Relaxed structures from a DFT study of cyclo[CCHCHCHCH] adsorbed on Si-terminated TaSi2(10-12)

They can include metastable forms and reference structures, such as a clean host or a free molecule. Learned potentials proposed many of the starting structures, and made any amorphous part.

A slab (C5H4Si60Ta27), relaxed in rev-vdW-DF2 with the first 45 atoms held:
96
Lattice="14.3049 0 0 -4.6427 10.6756 0 0 0 25" pbc="T T F"
Si 10.787 1.638 6
Si 6.519 2.264 6.038
Si -0.298 5.197 6
Si 9.74 5.822 6.038
Si 2.923 8.755 6
Si -1.344 9.381 6.038
Si 13.721 0.529 6.488
Si 2.636 4.087 6.488
Si 5.857 7.646 6.488
Ta 8.317 0.564 6.88
Si 4.068 1.101 6.86
Ta 11.538 4.123 6.88
Si 7.289 4.66 6.86
Ta 0.454 7.681 6.88
Si 10.509 8.218 6.86
Ta 0.257 3.004 7.31
Ta 3.478 6.563 7.31
Ta 6.698 10.121 7.31
Ta 1.67 0.107 7.74
Ta 4.891 3.665 7.74
Ta 8.112 7.224 7.74
Si 9.069 3.049 7.759
Si -2.015 6.607 7.759
Si 1.205 10.166 7.759
Si 12.182 1.921 8.132
Si 1.098 5.48 8.132
Si 4.319 9.038 8.132
Si 6.761 2.045 8.581
Si 2.493 2.671 8.62
Si 9.981 5.604 8.581
Si 5.714 6.229 8.62
Si -1.103 9.162 8.581
Si 8.935 9.788 8.62
Si 9.695 0.936 9.069
Si -1.389 4.494 9.069
Si 1.831 8.053 9.069
Si 0.042 1.508 9.442
Si 3.263 5.067 9.442
Si 6.483 8.625 9.442
Ta 4.291 0.971 9.461
Ta 7.512 4.53 9.461
Ta 10.733 8.088 9.461
Ta 10.536 3.411 9.891
Ta -0.548 6.97 9.891
Ta 2.672 10.528 9.891
Ta 11.958 0.51 10.306
Si 5.046 3.441 10.307
Ta 0.865 4.064 10.291
Si 8.271 7.005 10.315
Ta 4.083 7.635 10.299
Si -2.809 10.568 10.308
Si 8.181 2.327 10.694
Si 11.396 5.885 10.694
Si 0.324 9.441 10.685
Si 12.772 3.077 11.174
Si 5.909 6.006 11.216
Si 1.703 6.636 11.168
Si 4.909 10.208 11.174
Si 2.706 2.46 11.252
Si 9.14 9.566 11.311
Si 5.659 1.368 11.711
Si 8.868 4.923 11.713
Si -2.224 8.467 11.74
Ta 0.281 1.426 12.017
Ta 3.51 4.962 12.026
Ta 6.709 8.525 12.01
Si 10.391 1.923 12.22
Si -0.653 5.467 12.203
Si 2.548 9.036 12.204
Ta 3.349 0.231 12.367
Ta 6.545 3.79 12.374
Ta 9.754 7.324 12.428
Ta 7.915 0.921 12.84
Ta 11.135 4.467 12.822
Ta 0.075 8.036 12.803
Si 12.185 0.265 12.949
Si 1.131 3.82 12.932
Si 4.357 7.375 12.943
Si 4.148 2.662 13.242
Si 7.289 6.217 13.211
Si -3.62 9.923 13.254
Si 12.763 2.648 13.586
Si 8.874 3.323 13.626
Si 1.686 6.202 13.569
Si -2.226 6.831 13.636
Si 4.864 9.739 13.574
Si 1.014 10.418 13.607
C 10.443 8.607 14.561
H 8.269 8.348 14.898
C 9.279 8.002 15.092
C -2.699 7.954 15.272
H -1.828 8.558 15.538
C 9.645 7.07 16.123
C 11.008 7.07 16.266
H 8.939 6.462 16.687
H -2.721 6.465 16.964

A slab (C5H4Si60Ta27), relaxed in rev-vdW-DF2 with the first 45 atoms held:
96
Lattice="14.3049 0 0 -4.6427 10.6756 0 0 0 25" pbc="T T F"
Si 10.787 1.638 6
Si 6.519 2.264 6.038
Si -0.298 5.197 6
Si 9.74 5.822 6.038
Si 2.923 8.755 6
Si -1.344 9.381 6.038
Si 13.721 0.529 6.488
Si 2.636 4.087 6.488
Si 5.857 7.646 6.488
Ta 8.317 0.564 6.88
Si 4.068 1.101 6.86
Ta 11.538 4.123 6.88
Si 7.289 4.66 6.86
Ta 0.454 7.681 6.88
Si 10.509 8.218 6.86
Ta 0.257 3.004 7.31
Ta 3.478 6.563 7.31
Ta 6.698 10.121 7.31
Ta 1.67 0.107 7.74
Ta 4.891 3.665 7.74
Ta 8.112 7.224 7.74
Si 9.069 3.049 7.759
Si -2.015 6.607 7.759
Si 1.205 10.166 7.759
Si 12.182 1.921 8.132
Si 1.098 5.48 8.132
Si 4.319 9.038 8.132
Si 6.761 2.045 8.581
Si 2.493 2.671 8.62
Si 9.981 5.604 8.581
Si 5.714 6.229 8.62
Si -1.103 9.162 8.581
Si 8.935 9.788 8.62
Si 9.695 0.936 9.069
Si -1.389 4.494 9.069
Si 1.831 8.053 9.069
Si 0.042 1.508 9.442
Si 3.263 5.067 9.442
Si 6.483 8.625 9.442
Ta 4.291 0.971 9.461
Ta 7.512 4.53 9.461
Ta 10.733 8.088 9.461
Ta 10.536 3.411 9.891
Ta -0.548 6.97 9.891
Ta 2.672 10.528 9.891
Si 5.028 3.43 10.302
Ta 0.862 4.074 10.315
Si 8.261 6.988 10.315
Ta 4.08 7.635 10.302
Si -2.813 10.58 10.303
Ta 11.961 0.552 10.41
Si 8.121 2.322 10.689
Si 0.322 9.448 10.694
Si 11.377 5.869 10.758
Si 9.232 9.554 11.118
Si 2.722 2.463 11.246
Si 12.835 3.19 11.159
Si 5.927 6.018 11.198
Si 1.694 6.629 11.161
Si 4.944 10.216 11.212
Si -2.156 8.481 11.585
Si 5.622 1.365 11.717
Si 8.905 4.898 11.827
Ta 0.332 1.379 11.987
Ta 3.51 4.958 12.021
Ta 6.725 8.501 12.028
Si 10.18 1.946 12.095
Si 2.534 9.005 12.189
Si -0.689 5.458 12.254
Ta 3.31 0.23 12.386
Ta 6.491 3.809 12.379
Ta 9.756 7.376 12.375
Ta 7.865 0.851 12.814
Ta 0.049 8.014 12.826
Si 4.382 7.312 12.949
Si 1.172 3.766 12.973
Si 12.322 1.902 13.059
Ta 11.164 4.461 13.189
Si 7.233 6.236 13.241
Si 8.219 10.281 13.241
Si 4.113 2.657 13.266
Si -3.656 9.766 13.272
Si -2.262 7.089 13.54
Si 1.687 6.187 13.56
Si 4.759 9.626 13.586
Si 0.978 10.393 13.601
Si 8.523 3.131 13.752
C 9.756 3.797 14.968
H 11.03 1.975 15.21
C 10.968 3.062 15.206
C 10.073 5.176 15.208
H 9.366 6.001 15.181
C 12.018 3.969 15.509
C 11.456 5.272 15.541
H -1.253 3.714 15.733
H -2.325 6.165 15.879

A slab (C5H4Si60Ta27), relaxed in rev-vdW-DF2 with the first 45 atoms held:
96
Lattice="14.3049 0 0 -4.6427 10.6756 0 0 0 25" pbc="T T F"
Si 10.787 1.638 6
Si 6.519 2.264 6.038
Si -0.298 5.197 6
Si 9.74 5.822 6.038
Si 2.923 8.755 6
Si -1.344 9.381 6.038
Si 13.721 0.529 6.488
Si 2.636 4.087 6.488
Si 5.857 7.646 6.488
Ta 8.317 0.564 6.88
Si 4.068 1.101 6.86
Ta 11.538 4.123 6.88
Si 7.289 4.66 6.86
Ta 0.454 7.681 6.88
Si 10.509 8.218 6.86
Ta 0.257 3.004 7.31
Ta 3.478 6.563 7.31
Ta 6.698 10.121 7.31
Ta 1.67 0.107 7.74
Ta 4.891 3.665 7.74
Ta 8.112 7.224 7.74
Si 9.069 3.049 7.759
Si -2.015 6.607 7.759
Si 1.205 10.166 7.759
Si 12.182 1.921 8.132
Si 1.098 5.48 8.132
Si 4.319 9.038 8.132
Si 6.761 2.045 8.581
Si 2.493 2.671 8.62
Si 9.981 5.604 8.581
Si 5.714 6.229 8.62
Si -1.103 9.162 8.581
Si 8.935 9.788 8.62
Si 9.695 0.936 9.069
Si -1.389 4.494 9.069
Si 1.831 8.053 9.069
Si 0.042 1.508 9.442
Si 3.263 5.067 9.442
Si 6.483 8.625 9.442
Ta 4.291 0.971 9.461
Ta 7.512 4.53 9.461
Ta 10.733 8.088 9.461
Ta 10.536 3.411 9.891
Ta -0.548 6.97 9.891
Ta 2.672 10.528 9.891
Si 5.038 3.442 10.306
Ta 0.859 4.068 10.286
Ta 4.078 7.62 10.316
Si -2.802 10.579 10.31
Ta 11.953 0.483 10.366
Si 8.265 7.005 10.361
Si 8.197 2.32 10.691
Si 11.402 5.877 10.685
Si 0.312 9.435 10.691
Si 5.994 6.004 11.095
Si 2.733 2.483 11.241
Si 12.759 3.082 11.184
Si 1.687 6.626 11.168
Si 9.217 9.607 11.247
Si 4.921 10.183 11.174
Si 5.657 1.361 11.711
Si 8.863 4.924 11.728
Si -2.232 8.466 11.767
Ta 0.332 1.49 11.97
Ta 3.534 4.973 12.049
Ta 6.669 8.406 12.086
Si 10.399 1.891 12.23
Si -0.673 5.472 12.162
Si 2.478 9.087 12.157
Ta 3.349 0.241 12.368
Ta 6.532 3.739 12.376
Ta 9.799 7.372 12.444
Ta 7.917 0.9 12.824
Ta 11.143 4.469 12.824
Ta 0.042 8.038 12.847
Si 1.144 3.894 12.926
Si 12.411 0.367 13.039
Si 4.201 7.434 12.986
Si -3.616 10.007 13.232
Si 4.124 2.625 13.26
Si 6.038 5.964 13.463
Si 12.865 2.723 13.614
Si 8.892 3.275 13.62
Si 1.767 6.307 13.585
Si -2.156 6.791 13.623
Si 4.861 9.739 13.594
Si 1.005 10.435 13.62
C 7.884 8.235 13.833
C 8.222 9.64 14.353
C 8.748 7.34 14.546
H 8.609 6.258 14.648
C 9.698 9.52 14.818
C 9.883 8.037 15.01
H 7.55 9.844 15.212
H 10.638 7.619 15.677
H -4.343 10.143 15.686

A slab (C5H4Si60Ta27), relaxed in rev-vdW-DF2 with the first 45 atoms held:
96
Lattice="14.3049 0 0 -4.6427 10.6756 0 0 0 25" pbc="T T F"
Si 10.787 1.638 6
Si 6.519 2.264 6.038
Si -0.298 5.197 6
Si 9.74 5.822 6.038
Si 2.923 8.755 6
Si -1.344 9.381 6.038
Si 13.721 0.529 6.488
Si 2.636 4.087 6.488
Si 5.857 7.646 6.488
Ta 8.317 0.564 6.88
Si 4.068 1.101 6.86
Ta 11.538 4.123 6.88
Si 7.289 4.66 6.86
Ta 0.454 7.681 6.88
Si 10.509 8.218 6.86
Ta 0.257 3.004 7.31
Ta 3.478 6.563 7.31
Ta 6.698 10.121 7.31
Ta 1.67 0.107 7.74
Ta 4.891 3.665 7.74
Ta 8.112 7.224 7.74
Si 9.069 3.049 7.759
Si -2.015 6.607 7.759
Si 1.205 10.166 7.759
Si 12.182 1.921 8.132
Si 1.098 5.48 8.132
Si 4.319 9.038 8.132
Si 6.761 2.045 8.581
Si 2.493 2.671 8.62
Si 9.981 5.604 8.581
Si 5.714 6.229 8.62
Si -1.103 9.162 8.581
Si 8.935 9.788 8.62
Si 9.695 0.936 9.069
Si -1.389 4.494 9.069
Si 1.831 8.053 9.069
Si 0.042 1.508 9.442
Si 3.263 5.067 9.442
Si 6.483 8.625 9.442
Ta 4.291 0.971 9.461
Ta 7.512 4.53 9.461
Ta 10.733 8.088 9.461
Ta 10.536 3.411 9.891
Ta -0.548 6.97 9.891
Ta 2.672 10.528 9.891
Ta 11.949 0.509 10.286
Si 5.049 3.44 10.31
Ta 0.861 4.077 10.301
Si 8.277 7.008 10.309
Ta 4.095 7.63 10.31
Si -2.813 10.561 10.31
Si 8.175 2.324 10.694
Si 11.401 5.875 10.692
Si 0.318 9.441 10.693
Si 2.688 2.447 11.222
Si 12.782 3.086 11.179
Si 1.691 6.649 11.175
Si 9.153 9.585 11.246
Si 4.904 10.199 11.16
Si 5.905 5.999 11.326
Si 5.65 1.355 11.714
Si -2.201 8.488 11.71
Si 8.842 4.9 11.766
Ta 0.29 1.408 12.027
Ta 3.494 4.966 12.016
Ta 6.728 8.564 11.992
Si 10.43 1.901 12.169
Si -0.674 5.476 12.208
Si 2.527 9.032 12.21
Ta 3.337 0.229 12.383
Ta 6.543 3.739 12.428
Ta 9.794 7.356 12.354
Ta 7.929 0.917 12.817
Ta 11.134 4.469 12.839
Ta 0.051 8.038 12.84
Si 12.22 0.267 12.92
Si 1.133 3.82 12.945
Si 4.33 7.396 12.961
Si 4.072 2.673 13.214
Si 7.44 6.411 13.224
Si -3.713 9.782 13.24
Si 12.757 2.639 13.582
Si 1.659 6.189 13.577
Si -2.209 6.854 13.604
Si 4.938 9.789 13.571
Si 1.031 10.43 13.629
Si 8.848 3.296 13.74
C 7.497 4.233 14.7
C 7.431 5.703 15.041
H 6.11 2.593 15.222
C 6.314 3.664 15.203
H 8.333 6.138 15.499
C 6.18 5.868 15.805
C 5.53 4.672 15.879
H 5.849 6.814 16.232
H 4.567 4.491 16.356

A slab (C5H4Si60Ta27), relaxed in rev-vdW-DF2 with the first 45 atoms held:
96
Lattice="14.3049 0 0 -4.6427 10.6756 0 0 0 25" pbc="T T F"
Si 10.787 1.638 6
Si 6.519 2.264 6.038
Si -0.298 5.197 6
Si 9.74 5.822 6.038
Si 2.923 8.755 6
Si -1.344 9.381 6.038
Si 13.721 0.529 6.488
Si 2.636 4.087 6.488
Si 5.857 7.646 6.488
Ta 8.317 0.564 6.88
Si 4.068 1.101 6.86
Ta 11.538 4.123 6.88
Si 7.289 4.66 6.86
Ta 0.454 7.681 6.88
Si 10.509 8.218 6.86
Ta 0.257 3.004 7.31
Ta 3.478 6.563 7.31
Ta 6.698 10.121 7.31
Ta 1.67 0.107 7.74
Ta 4.891 3.665 7.74
Ta 8.112 7.224 7.74
Si 9.069 3.049 7.759
Si -2.015 6.607 7.759
Si 1.205 10.166 7.759
Si 12.182 1.921 8.132
Si 1.098 5.48 8.132
Si 4.319 9.038 8.132
Si 6.761 2.045 8.581
Si 2.493 2.671 8.62
Si 9.981 5.604 8.581
Si 5.714 6.229 8.62
Si -1.103 9.162 8.581
Si 8.935 9.788 8.62
Si 9.695 0.936 9.069
Si -1.389 4.494 9.069
Si 1.831 8.053 9.069
Si 0.042 1.508 9.442
Si 3.263 5.067 9.442
Si 6.483 8.625 9.442
Ta 4.291 0.971 9.461
Ta 7.512 4.53 9.461
Ta 10.733 8.088 9.461
Ta 10.536 3.411 9.891
Ta -0.548 6.97 9.891
Ta 2.672 10.528 9.891
Si 5.054 3.441 10.314
Ta 0.87 4.081 10.287
Si 8.261 7.009 10.323
Ta 4.08 7.619 10.325
Si -2.798 10.566 10.32
Ta 11.955 0.492 10.363
Si 8.176 2.316 10.699
Si 11.42 5.879 10.678
Si 0.305 9.439 10.703
Si 2.745 2.468 11.223
Si 12.764 3.094 11.158
Si 5.958 6.008 11.164
Si 1.691 6.637 11.164
Si 4.919 10.215 11.211
Si 9.183 9.593 11.275
Si 5.648 1.355 11.73
Si 8.861 4.899 11.693
Si -2.292 8.483 11.822
Ta 0.346 1.508 11.966
Ta 3.492 4.958 12.031
Ta 6.688 8.474 11.998
Si 2.471 9.055 12.121
Si 10.386 1.907 12.243
Si -0.689 5.526 12.167
Ta 3.318 0.235 12.415
Ta 6.552 3.772 12.401
Ta 9.732 7.316 12.432
Ta 7.929 0.896 12.844
Ta 11.129 4.508 12.835
Si 1.11 3.946 12.917
Ta 0.025 8.047 12.853
Si 12.449 0.633 13.002
Si 4.406 7.307 13.009
Si 4.118 2.656 13.251
Si -3.769 10.025 13.316
Si 6.678 6.151 13.526
Si -1.204 3.014 13.584
Si 1.779 6.33 13.576
Si -2.185 6.819 13.647
Si 4.854 9.576 13.61
Si 1.02 10.428 13.629
Si 8.901 3.302 13.651
C 7.729 7.704 13.929
C 6.898 8.971 14.286
C 9.1 7.938 14.477
C 7.885 10.108 14.527
C 9.291 9.449 14.725
H 6.301 8.684 15.176
H 9.426 7.277 15.287
H 12.245 0.037 15.405
H 9.692 9.657 15.73
